Relaxed structures from a DFT study of these cases:
- N on O's site near the interface of amorphous Al2O3 on amorphous InGaZnO4
- N on O's site with added H near the interface of amorphous Al2O3 on amorphous InGaZnO4

They can include metastable forms and reference structures, such as a clean host or a free molecule. Learned potentials proposed many of the starting structures, and made any amorphous part.

A periodic cell (Al52Ga20In20NO157Zn20, charge +4, net moment 1 μB), relaxed in r2SCAN:
270
Lattice="11 0 0 0 11 0 0 0 25.6374" pbc="T T T"
Ga 8.267 3.697 0.106
O 7.568 9.439 0.258
O 0.249 9.885 0.254
In 2.602 3.965 0.498
Zn 6.754 0.092 0.724
Zn 3.47 0.547 0.662
O 5.704 7.201 0.707
O 8.99 5.184 1.149
Ga 5.702 5.295 1.055
In 10.989 6.117 1.121
In 3.572 7.502 1.13
In 9.406 9.056 1.082
O 5.802 3.184 1.159
O 1.396 7.705 1.152
O 3.86 5.372 1.368
Zn 0.127 2.872 1.648
O 9.153 2.987 1.633
O 0.245 0.946 1.726
O 3.008 2.182 1.663
O 3.307 9.887 1.692
Zn 1.444 9.618 1.824
O 0.944 4.519 2.181
O 5.798 0.23 2.443
O 9.72 7.458 2.533
Ga 5.843 2.085 2.557
O 8.804 10.475 2.604
O 6.437 5.531 2.824
Zn 8.494 5.78 3.016
O 4.292 7.737 3.125
Ga 10.371 0.241 3.166
Ga 2.903 2.047 3.473
O 0.458 9.7 3.543
In 4.279 9.907 3.543
Zn 8.933 2.839 3.591
O 7.241 2.043 3.738
O 1.2 6.735 3.829
O 4.666 2.68 3.886
Zn 4.995 4.699 3.915
Ga 10.832 7.923 3.948
Ga 1.388 4.873 3.969
In 6.108 7.32 4.118
In 7.419 10.912 4.238
O 1.582 2.983 4.26
O 9.397 4.533 4.288
O 3.016 0.476 4.434
Zn 3.015 7.104 4.521
O 10.1 1.407 4.559
O 3.236 5.128 4.603
O 5.999 9.389 4.643
O 7.963 6.891 4.923
Zn 1.671 10.183 5.03
O 3.066 8.884 5.252
Ga 5.813 2.487 5.49
O 6.228 4.287 5.465
Zn 0.19 2.863 5.639
O 8.71 10.095 5.721
O 10.61 8.046 5.768
O 0.857 4.812 5.898
O 5.075 6.779 5.937
O 6.856 1.101 6.007
In 8.255 4.952 5.951
In 2.813 4.112 6.449
O 4.262 2.477 6.586
In 8.555 8.182 6.588
In 9.853 0.537 6.686
Zn 2.952 0.974 6.703
In 4.594 8.603 6.712
O 0.819 10.609 6.73
Zn 0.143 6.301 6.776
O 1.611 2.459 7.127
O 9.801 2.657 7.078
O 4.474 10.663 7.128
Zn 5.647 5.413 7.258
Ga 0.456 8.895 7.298
O 9.283 6.258 7.352
O 1.534 7.467 7.599
O 6.761 8.774 7.607
In 6.653 10.935 7.675
O 7.379 4.407 7.803
O 4.028 4.553 8.125
O 8.575 0.453 8.382
O 9.98 8.869 8.415
Ga 4.439 2.706 8.541
In 8.126 2.604 8.566
O 6.1 1.924 8.687
In 0.272 3.078 8.727
O 3.998 8.584 8.823
O 3.352 1.101 9.022
Zn 8.439 5.545 9.034
Ga 4.155 10.424 8.987
O 5.869 6.225 9.108
Zn 2.246 7.406 9.344
O 0.037 1.092 9.385
In 6.261 8.203 9.612
O 9.488 3.901 9.658
O 5.879 10.443 9.728
Zn 1.734 0.691 10.012
O 1.619 4.007 9.995
Ga 9.944 7.934 10.037
Ga 4.654 5.249 10.079
O 8.246 7.119 10.195
In 9.483 0.207 10.415
O 4.48 3.384 10.392
O 0.445 6.95 10.376
N 2.032 9.706 10.462
Zn 6.094 1.369 10.578
O 8.018 1.721 10.645
O 3.265 6.429 10.611
Ga 2.795 3.181 11.212
O 9.763 9.347 11.264
O 2.715 9.406 11.469
In 0.996 5.377 11.64
O 5.635 8.502 11.641
O 2.232 1.514 11.672
In 9.184 3.035 11.723
O 5.482 5.781 11.903
Ga 4.323 7.241 11.926
Zn 7.504 6.373 11.981
O 5.359 1.052 12.298
O 0.031 3.575 12.346
O 10.134 0.938 12.423
Zn 5.586 10.196 12.427
O 8.196 4.676 12.483
O 2.74 4.404 12.566
Ga 0.903 1.288 12.909
Ga 9.796 8.988 13.084
O 8.27 7.837 13.17
Zn 4.405 4.754 13.383
O 3.342 7.601 13.375
Ga 2.156 9.072 13.415
O 0.471 8.258 13.507
O 0.267 5.661 13.639
Ga 6.047 1.969 13.711
O 7.901 2.177 13.739
O 1.555 10.78 13.817
O 5.931 3.779 13.989
Al 7.772 4.108 14.095
Al 0.012 3.986 14.162
O 6.415 10.119 14.204
O 0.653 2.287 14.405
Ga 7.126 8.45 14.423
O 9.464 9.947 14.628
Al 0.486 6.955 14.745
In 9.393 1.086 14.817
O 9.379 3.797 14.952
O 7.445 5.648 15.05
O 3.076 9.255 15.124
O 4.128 5.717 15.22
Al 3.659 7.546 15.28
O 5.674 7.607 15.331
O 5.381 1.449 15.39
O 1.985 6.777 15.6
Al 1.946 10.513 15.594
O 3.085 3.389 15.726
Al 5.798 5.72 15.83
O 10.129 7.287 15.828
Al 6.222 10.947 15.778
O 0.742 4.279 15.915
Al 2.478 5.054 15.996
Al 1.385 2.529 16.078
Al 8.56 6.484 16.203
O 7.997 8.32 16.203
Al 9.814 9.066 16.228
O 7.879 0.304 16.291
O 2.27 1.038 16.288
O 0.485 9.752 16.316
Al 4.59 2.763 16.383
O 10.486 1.875 16.589
Al 9.665 3.503 16.759
O 5.7 4.148 16.766
O 5.496 9.773 16.855
Al 6.364 8.192 17.048
O 7.978 2.805 17.325
O 8.874 5.101 17.259
O 3.969 7.68 17.313
O 6.706 6.394 17.393
Al 7.196 4.331 17.699
O 2.722 10.218 17.709
Al 7.877 1.144 17.846
O 2.507 5.233 17.778
O 4.295 1.966 17.911
Al 4.146 9.341 17.894
O 1.538 2.608 18.034
Al 1.004 9.63 18.02
Al 2.641 1.09 18.137
Al 2.716 6.879 18.333
O 10.089 9.115 18.347
O 10.309 3.519 18.514
O 1.347 7.981 18.488
Al 10.866 1.791 18.645
Al 1.177 4.316 18.639
O 6.446 0.523 18.674
O 0.834 0.206 18.822
O 9.294 0.831 18.821
O 6.737 8.492 18.766
O 0.126 5.749 18.852
Al 9.465 5.05 19.22
Al 7.21 6.785 19.225
Al 10.706 7.438 19.209
O 8.955 6.855 19.286
O 7.423 4.79 19.387
Al 5.09 1.533 19.466
Al 9.459 10.274 19.618
O 4.541 9.368 19.666
Al 6.362 9.982 19.834
O 3.354 0.908 19.877
O 3.428 6.753 19.948
O 1.892 4.246 20.329
O 0.45 1.911 20.439
O 5.941 2.849 20.427
O 5.925 6.427 20.406
O 7.991 10.145 20.517
Al 0.943 0.188 20.708
Al 6.117 4.659 20.821
Al 4.811 7.789 20.773
O 2.069 9.77 20.846
O 5.586 0.39 20.932
O 9.751 4.71 20.94
O 0.127 7.49 20.933
O 10.448 10.286 21.033
Al 3.734 10.501 20.96
Al 2.934 5.485 21.077
Al 1.287 3.007 21.464
O 6.163 8.822 21.505
O 4.361 4.587 21.679
Al 6.558 1.746 21.757
Al 0.041 5.801 21.796
Al 1.658 8.167 21.759
O 3.588 8.231 22.037
Al 7.602 9.587 22.143
O 1.802 6.287 22.159
O 8.222 2.307 22.256
O 7.172 4.832 22.314
Al 8.87 4.16 22.402
O 0.951 0.439 22.528
O 2.664 2.433 22.499
O 0.43 3.982 22.619
Al 10.599 10.186 22.84
O 3.844 10.931 22.771
Al 4.11 3.345 22.921
O 9.058 9.047 22.984
O 7.086 0.099 23.106
O 5.574 2.34 23.135
O 9.797 5.991 23.052
Al 2.418 0.833 23.306
O 0.755 8.82 23.278
Al 6.577 5.761 23.703
O 5.036 6.473 23.67
Al 4.136 7.932 23.664
Al 5.344 10.845 23.722
Al 8.445 1.348 23.765
Al 9.283 7.456 23.774
O 9.925 0.432 24.16
O 9.3 3.675 24.174
O 7.593 7.14 24.23
Al 0.085 3.906 24.31
O 5.373 9.146 24.257
O 4.045 3.45 24.69
O 2.843 8.085 24.821
O 2.081 0.508 24.966
Al 5.676 2.607 25.035
Al 1.049 8.387 25.015
O 6.669 4.612 25.101
O 7.502 1.939 25.188
O 1.02 5.102 25.201
Al 6.542 8.195 25.198
O 5.176 0.779 25.255
O 0.5 2.533 25.332
O 10.256 7.625 25.264
Al 0.351 0.715 25.467

A periodic cell (Al52Ga20In20NO157Zn20, charge +2, net moment 1 μB), relaxed in r2SCAN:
270
Lattice="11 0 0 0 11 0 0 0 25.6374" pbc="T T T"
Ga 8.29 3.72 0.321
O 7.578 9.462 0.263
O 0.262 9.906 0.265
In 2.569 3.942 0.492
Zn 6.904 0.23 0.632
Zn 3.52 0.526 0.642
O 5.691 7.189 0.687
Ga 5.693 5.286 1.052
O 8.969 5.306 1.077
In 10.942 6.121 1.106
In 3.547 7.483 1.11
O 1.373 7.707 1.147
In 9.416 9.067 1.095
O 5.859 3.18 1.173
O 3.845 5.358 1.345
O 3.08 2.185 1.607
O 9.083 2.632 1.615
O 3.353 9.803 1.571
Zn 10.992 2.877 1.665
O 0.4 0.946 1.778
Zn 1.479 9.639 1.841
O 0.921 4.489 2.172
O 5.871 0.214 2.367
O 9.732 7.497 2.549
Ga 5.839 2.056 2.561
O 8.857 10.491 2.611
O 6.425 5.508 2.824
Zn 8.518 5.758 2.942
O 4.296 7.708 3.109
Ga 10.424 0.261 3.168
Ga 2.884 2.018 3.402
In 4.342 9.872 3.428
Zn 8.876 2.803 3.52
O 0.505 9.71 3.566
O 7.177 2.027 3.832
O 1.206 6.731 3.811
O 4.635 2.65 3.866
Zn 4.993 4.657 3.918
Ga 1.396 4.867 3.945
Ga 10.863 7.95 3.946
O 3.016 0.363 4.137
In 6.114 7.284 4.109
In 7.438 10.888 4.234
O 1.652 2.977 4.307
O 9.359 4.488 4.256
Zn 3.01 7.109 4.516
O 10.114 1.408 4.575
O 3.24 5.143 4.588
O 6.017 9.361 4.604
O 7.982 6.883 4.903
Zn 1.768 10.232 5.045
O 3.099 8.866 5.264
Ga 5.759 2.404 5.486
O 6.176 4.217 5.48
Zn 0.133 2.877 5.611
O 8.787 10.068 5.658
O 10.647 8.039 5.775
O 0.832 4.798 5.855
In 8.216 4.947 5.902
O 6.747 0.973 6.031
O 5.148 6.758 5.953
In 2.801 4.015 6.367
O 4.186 2.358 6.572
In 8.573 8.184 6.566
In 9.842 0.51 6.691
In 4.628 8.59 6.702
Zn 0.136 6.281 6.757
O 0.88 10.62 6.754
Zn 2.786 0.926 7.088
O 1.519 2.476 7.147
O 9.779 2.607 7.101
Zn 5.622 5.348 7.266
O 9.269 6.257 7.334
Ga 0.504 8.883 7.287
O 4.323 10.58 7.324
O 1.554 7.434 7.595
O 6.808 8.798 7.614
O 7.398 4.371 7.746
In 6.533 10.948 7.782
O 3.992 4.516 8.067
O 8.539 0.426 8.394
O 10.032 8.884 8.408
In 8.114 2.589 8.549
Ga 4.382 2.703 8.54
O 6.072 1.951 8.693
In 0.259 3.074 8.762
O 4.191 8.339 8.797
Zn 8.381 5.551 9.007
O 3.295 1.191 9.072
O 6.012 6.081 9.17
Ga 4.047 10.244 9.19
Zn 2.381 7.279 9.266
O 0.038 1.119 9.5
In 6.292 8.133 9.58
O 9.458 3.906 9.651
O 5.829 10.427 9.812
O 1.599 4.048 10.008
Ga 9.994 7.95 10.028
Zn 1.706 0.627 10.178
Ga 4.764 5.235 10.206
O 8.299 7.132 10.195
In 9.437 0.219 10.427
O 4.499 3.394 10.423
O 0.505 6.993 10.385
N 2.609 9.95 10.467
Zn 6.026 1.426 10.581
O 3.319 6.388 10.627
O 7.979 1.734 10.658
Ga 2.787 3.221 11.202
O 9.79 9.369 11.268
O 3.002 9.287 11.564
In 9.159 3.074 11.698
In 1.006 5.414 11.652
O 5.787 8.438 11.671
O 2.227 1.596 11.753
Ga 4.314 7.335 11.909
O 5.48 5.823 11.965
Zn 7.504 6.419 11.983
O 5.33 1.05 12.303
O 10.989 3.623 12.346
Zn 5.613 10.191 12.33
O 10.086 0.978 12.49
O 8.148 4.69 12.476
O 2.72 4.43 12.577
Ga 0.876 1.325 12.93
Ga 9.818 9.001 13.087
O 8.31 7.831 13.2
Ga 2.191 9.103 13.322
Zn 4.37 4.822 13.397
O 3.335 7.54 13.398
O 0.494 8.281 13.499
Ga 5.991 1.987 13.708
O 0.283 5.685 13.662
O 7.842 2.199 13.755
O 1.506 10.788 13.794
O 5.882 3.796 14
Al 7.736 4.108 14.085
Al 10.998 4.014 14.159
O 6.402 10.125 14.173
O 0.681 2.349 14.406
Ga 7.109 8.459 14.394
O 9.46 9.956 14.63
Al 0.502 6.995 14.744
In 9.355 1.099 14.783
O 9.363 3.812 14.933
O 7.427 5.644 15.05
O 3.067 9.274 15.081
O 4.106 5.722 15.258
Al 3.64 7.557 15.265
O 5.668 7.607 15.318
O 5.348 1.45 15.392
Al 1.916 10.516 15.546
O 1.971 6.793 15.637
O 3.061 3.399 15.753
Al 5.782 5.719 15.835
O 10.129 7.302 15.817
Al 6.205 10.948 15.75
O 0.705 4.292 15.956
Al 2.455 5.065 16.017
Al 1.371 2.535 16.083
Al 8.563 6.49 16.171
O 7.989 8.318 16.191
Al 9.802 9.074 16.222
O 7.859 0.315 16.269
O 2.242 1.029 16.282
O 0.481 9.745 16.311
Al 4.574 2.769 16.39
O 10.473 1.881 16.567
Al 9.678 3.524 16.737
O 5.692 4.143 16.772
O 5.488 9.773 16.834
Al 6.357 8.192 17.029
O 8.872 5.119 17.245
O 7.982 2.816 17.305
O 3.954 7.691 17.305
O 6.682 6.392 17.391
Al 7.197 4.338 17.688
O 2.72 10.223 17.72
Al 7.866 1.154 17.825
O 2.495 5.239 17.797
O 4.282 1.969 17.918
Al 4.143 9.347 17.884
O 1.524 2.61 18.032
Al 1.002 9.639 18.012
Al 2.629 1.09 18.134
Al 2.702 6.893 18.33
O 10.077 9.127 18.348
O 10.298 3.531 18.508
O 1.333 7.992 18.497
O 6.44 0.528 18.65
Al 10.853 1.799 18.637
Al 1.154 4.324 18.639
O 6.726 8.495 18.746
O 0.819 0.212 18.813
O 9.283 0.841 18.804
O 0.109 5.765 18.841
Al 9.45 5.066 19.207
Al 7.192 6.788 19.216
Al 10.689 7.452 19.215
O 8.938 6.869 19.284
O 7.432 4.785 19.378
Al 5.092 1.539 19.476
Al 9.45 10.293 19.619
O 4.527 9.358 19.652
Al 6.349 9.979 19.821
O 3.316 0.925 19.879
O 3.408 6.757 19.944
O 1.858 4.255 20.335
O 0.435 1.921 20.427
O 5.906 6.407 20.382
O 5.971 2.821 20.451
O 7.978 10.16 20.503
Al 0.948 0.198 20.698
Al 6.117 4.636 20.828
Al 4.804 7.781 20.767
O 2.066 9.772 20.841
O 5.541 0.374 20.884
O 9.75 4.748 20.93
O 0.106 7.5 20.945
Al 3.736 10.515 20.946
O 10.442 10.312 21.034
Al 2.919 5.488 21.071
Al 1.27 3.005 21.471
O 6.169 8.799 21.469
O 4.346 4.582 21.647
Al 6.585 1.673 21.824
Al 0.025 5.814 21.804
Al 1.65 8.186 21.77
O 3.582 8.219 22.035
Al 7.574 9.619 22.142
O 8.257 2.346 22.245
O 1.782 6.285 22.159
O 7.178 4.861 22.315
Al 8.873 4.204 22.392
O 0.96 0.473 22.506
O 2.659 2.464 22.507
O 0.378 3.961 22.625
O 3.838 10.938 22.758
Al 4.116 3.371 22.926
Al 10.587 10.233 22.851
O 6.967 0.105 23.003
O 9.044 9.078 22.985
O 5.592 2.407 23.125
O 9.763 5.96 23.08
Al 2.426 0.852 23.298
O 0.75 8.86 23.272
O 5.013 6.428 23.638
Al 6.573 5.757 23.727
Al 4.129 7.896 23.662
Al 5.326 10.82 23.73
Al 9.258 7.471 23.775
Al 8.7 1.72 23.865
O 9.985 0.518 24.183
O 9.298 3.539 24.211
O 7.565 7.167 24.215
Al 0.09 3.904 24.33
O 5.351 9.12 24.261
O 4.051 3.474 24.692
O 2.812 8.037 24.789
O 2.106 0.514 24.954
Al 5.703 2.637 25.019
Al 1.034 8.4 25.016
O 6.683 4.595 25.106
O 5.183 0.799 25.223
O 7.495 1.936 25.174
O 1.005 5.126 25.185
O 10.258 7.665 25.232
Al 6.544 8.22 25.225
O 0.557 2.559 25.366
Al 0.411 0.731 25.521

A periodic cell (Al52Ga20In20NO157Zn20, charge +3), relaxed in r2SCAN:
270
Lattice="11 0 0 0 11 0 0 0 25.6374" pbc="T T T"
Ga 8.3 3.711 0.316
O 7.563 9.468 0.279
O 0.245 9.908 0.269
In 2.574 3.95 0.504
Zn 6.888 0.23 0.665
Zn 3.517 0.538 0.658
O 5.673 7.204 0.689
Ga 5.7 5.303 1.038
O 8.959 5.305 1.066
In 10.927 6.123 1.083
In 3.542 7.486 1.144
In 9.4 9.065 1.093
O 5.854 3.208 1.169
O 1.37 7.711 1.161
O 3.854 5.358 1.38
O 9.11 2.639 1.624
O 3.102 2.183 1.66
Zn 0.019 2.895 1.679
O 3.302 9.894 1.702
O 0.41 0.953 1.78
Zn 1.437 9.634 1.844
O 0.925 4.533 2.159
O 5.841 0.243 2.413
Ga 5.78 2.087 2.549
O 9.705 7.496 2.552
O 8.823 10.505 2.613
O 6.425 5.561 2.816
Zn 8.492 5.759 2.922
Ga 10.39 0.291 3.138
O 4.282 7.746 3.133
Ga 2.878 2.055 3.453
Zn 8.875 2.848 3.516
In 4.286 9.92 3.534
O 0.45 9.72 3.564
O 7.146 2.107 3.799
O 4.629 2.707 3.888
Zn 4.974 4.713 3.872
Ga 1.376 4.895 3.945
O 1.2 6.758 3.857
Ga 10.824 7.944 3.953
In 6.101 7.336 4.128
O 1.557 2.998 4.227
In 7.419 10.945 4.222
O 9.364 4.531 4.256
O 3.014 0.501 4.458
Zn 3.017 7.121 4.544
O 10.072 1.409 4.566
O 3.224 5.14 4.587
O 6 9.42 4.63
O 7.937 6.915 4.96
Zn 1.653 10.199 5.048
O 3.059 8.914 5.265
Ga 5.886 2.529 5.443
O 6.215 4.353 5.458
Zn 0.176 2.876 5.612
O 10.592 8.052 5.778
O 8.635 10.095 5.764
O 0.854 4.816 5.891
In 8.253 4.98 5.927
O 5.022 6.821 5.939
O 6.942 1.171 6.053
In 2.818 4.107 6.416
In 9.83 0.547 6.64
Zn 3.044 1.015 6.586
O 4.33 2.521 6.566
In 8.539 8.172 6.604
In 4.551 8.627 6.749
O 0.768 10.607 6.733
Zn 0.175 6.311 6.791
O 1.643 2.433 7.075
O 9.836 2.656 7.093
O 4.524 10.7 7.111
Zn 5.641 5.442 7.233
Ga 0.415 8.903 7.309
O 9.305 6.25 7.354
O 6.732 8.768 7.62
In 6.718 10.922 7.647
O 1.512 7.502 7.664
O 7.376 4.437 7.803
O 4.01 4.574 8.106
O 8.619 0.466 8.394
O 9.937 8.858 8.434
In 8.137 2.615 8.537
Ga 4.483 2.74 8.516
O 6.131 1.939 8.7
In 0.316 3.021 8.713
O 3.955 8.704 8.88
O 3.405 1.19 9.019
Zn 8.487 5.533 9.024
Ga 4.221 10.535 8.975
O 5.761 6.295 9.075
O 0.095 1.062 9.448
Zn 2.085 7.577 9.489
O 9.51 3.884 9.642
In 6.236 8.23 9.631
O 5.939 10.47 9.724
Zn 1.812 0.543 9.941
O 1.636 3.985 9.975
Ga 4.54 5.286 9.995
Ga 9.882 7.916 10.046
O 8.185 7.107 10.189
In 9.498 0.21 10.424
O 4.488 3.427 10.371
O 0.335 6.888 10.411
N 2.184 9.543 10.38
Zn 6.122 1.389 10.584
O 3.186 6.46 10.623
O 8.043 1.717 10.656
Ga 2.81 3.119 11.172
O 9.783 9.343 11.268
O 2.671 9.619 11.528
O 2.21 1.462 11.614
In 1.023 5.337 11.625
O 5.519 8.555 11.63
In 9.193 3.056 11.696
O 5.464 5.8 11.892
Ga 4.291 7.224 11.931
Zn 7.458 6.347 11.97
O 5.345 1.088 12.294
O 0.033 3.554 12.332
Zn 5.527 10.23 12.448
O 10.133 0.913 12.489
O 2.753 4.342 12.537
O 8.191 4.671 12.476
Ga 0.928 1.259 12.898
O 8.236 7.837 13.141
Ga 9.785 8.962 13.083
Zn 4.402 4.739 13.349
O 3.308 7.541 13.39
Ga 2.143 9.013 13.44
O 0.451 8.223 13.522
O 0.322 5.626 13.643
Ga 6.032 1.983 13.723
O 7.88 2.174 13.745
O 1.567 10.74 13.819
O 5.93 3.795 13.999
Al 0.042 3.955 14.148
Al 7.786 4.093 14.089
O 6.395 10.113 14.203
O 0.751 2.298 14.377
Ga 7.115 8.446 14.417
O 9.453 9.915 14.626
In 9.383 1.062 14.782
Al 0.48 6.917 14.761
O 9.403 3.771 14.923
O 7.459 5.628 15.045
O 3.08 9.22 15.128
O 4.122 5.691 15.227
Al 3.658 7.511 15.296
O 5.671 7.579 15.32
O 5.374 1.44 15.397
O 1.976 6.757 15.627
Al 1.958 10.485 15.607
O 3.088 3.374 15.748
Al 5.804 5.68 15.808
O 10.117 7.264 15.832
Al 6.217 10.936 15.784
O 0.732 4.255 15.938
Al 2.475 5.032 16.012
Al 1.399 2.504 16.075
Al 8.542 6.471 16.222
O 7.989 8.311 16.194
Al 9.81 9.047 16.223
O 7.88 0.284 16.277
O 2.286 1.015 16.29
O 0.484 9.728 16.316
Al 4.59 2.746 16.403
O 10.502 1.851 16.546
Al 9.698 3.488 16.733
O 5.71 4.124 16.771
O 5.486 9.749 16.845
Al 6.355 8.168 17.038
O 8.887 5.074 17.246
O 7.999 2.78 17.299
O 3.971 7.653 17.315
O 6.727 6.373 17.372
Al 7.214 4.297 17.692
O 2.719 10.19 17.699
Al 7.886 1.123 17.833
O 2.511 5.211 17.793
O 4.3 1.949 17.929
Al 4.143 9.316 17.896
O 1.54 2.586 18.033
Al 0.998 9.611 18.024
Al 2.644 1.07 18.146
Al 2.713 6.86 18.342
O 10.093 9.104 18.358
O 10.315 3.499 18.504
O 1.345 7.964 18.496
Al 10.874 1.775 18.648
Al 1.174 4.296 18.645
O 6.453 0.503 18.652
O 0.842 0.192 18.819
O 9.306 0.815 18.806
O 0.127 5.736 18.843
O 6.731 8.467 18.752
Al 9.466 5.035 19.203
Al 7.204 6.761 19.22
Al 10.702 7.423 19.215
O 8.951 6.84 19.26
O 7.436 4.762 19.378
Al 5.106 1.515 19.485
Al 9.46 10.268 19.629
O 4.532 9.336 19.659
Al 6.357 9.954 19.828
O 3.331 0.896 19.882
O 3.415 6.738 19.957
O 1.874 4.234 20.341
O 0.45 1.902 20.433
O 5.913 6.387 20.382
O 5.976 2.802 20.46
O 7.986 10.138 20.509
Al 0.96 0.179 20.708
Al 6.121 4.619 20.832
Al 4.812 7.761 20.782
O 2.073 9.753 20.846
O 5.555 0.353 20.892
O 9.753 4.735 20.931
O 0.109 7.482 20.946
O 10.452 10.297 21.042
Al 3.746 10.491 20.96
Al 2.925 5.471 21.085
Al 1.278 2.99 21.478
O 6.177 8.782 21.477
O 4.354 4.57 21.663
Al 6.59 1.662 21.832
Al 0.028 5.8 21.809
Al 1.654 8.17 21.773
O 3.586 8.213 22.046
O 1.785 6.273 22.167
Al 7.577 9.611 22.152
O 8.258 2.341 22.254
O 7.182 4.854 22.317
Al 8.875 4.194 22.396
O 0.968 0.456 22.518
O 2.661 2.451 22.518
O 0.383 3.953 22.625
O 3.846 10.933 22.768
Al 4.117 3.358 22.937
Al 10.593 10.223 22.859
O 6.979 0.103 23.016
O 9.049 9.075 22.997
O 5.591 2.389 23.138
O 9.763 5.951 23.084
Al 2.432 0.839 23.309
O 0.756 8.846 23.279
O 5.016 6.437 23.648
Al 6.575 5.761 23.721
Al 4.132 7.907 23.678
Al 5.334 10.832 23.743
Al 9.26 7.464 23.776
Al 8.698 1.712 23.872
O 9.992 0.521 24.191
O 9.31 3.529 24.219
O 7.567 7.169 24.223
Al 0.102 3.9 24.331
O 5.356 9.131 24.266
O 4.049 3.47 24.704
O 2.829 8.071 24.826
O 2.111 0.503 24.968
Al 5.709 2.646 25.024
Al 1.038 8.404 25.023
O 6.684 4.598 25.099
O 5.186 0.802 25.248
O 7.498 1.941 25.19
O 1.014 5.133 25.176
O 10.258 7.664 25.237
Al 6.541 8.224 25.226
O 0.585 2.566 25.378
Al 0.412 0.737 25.521
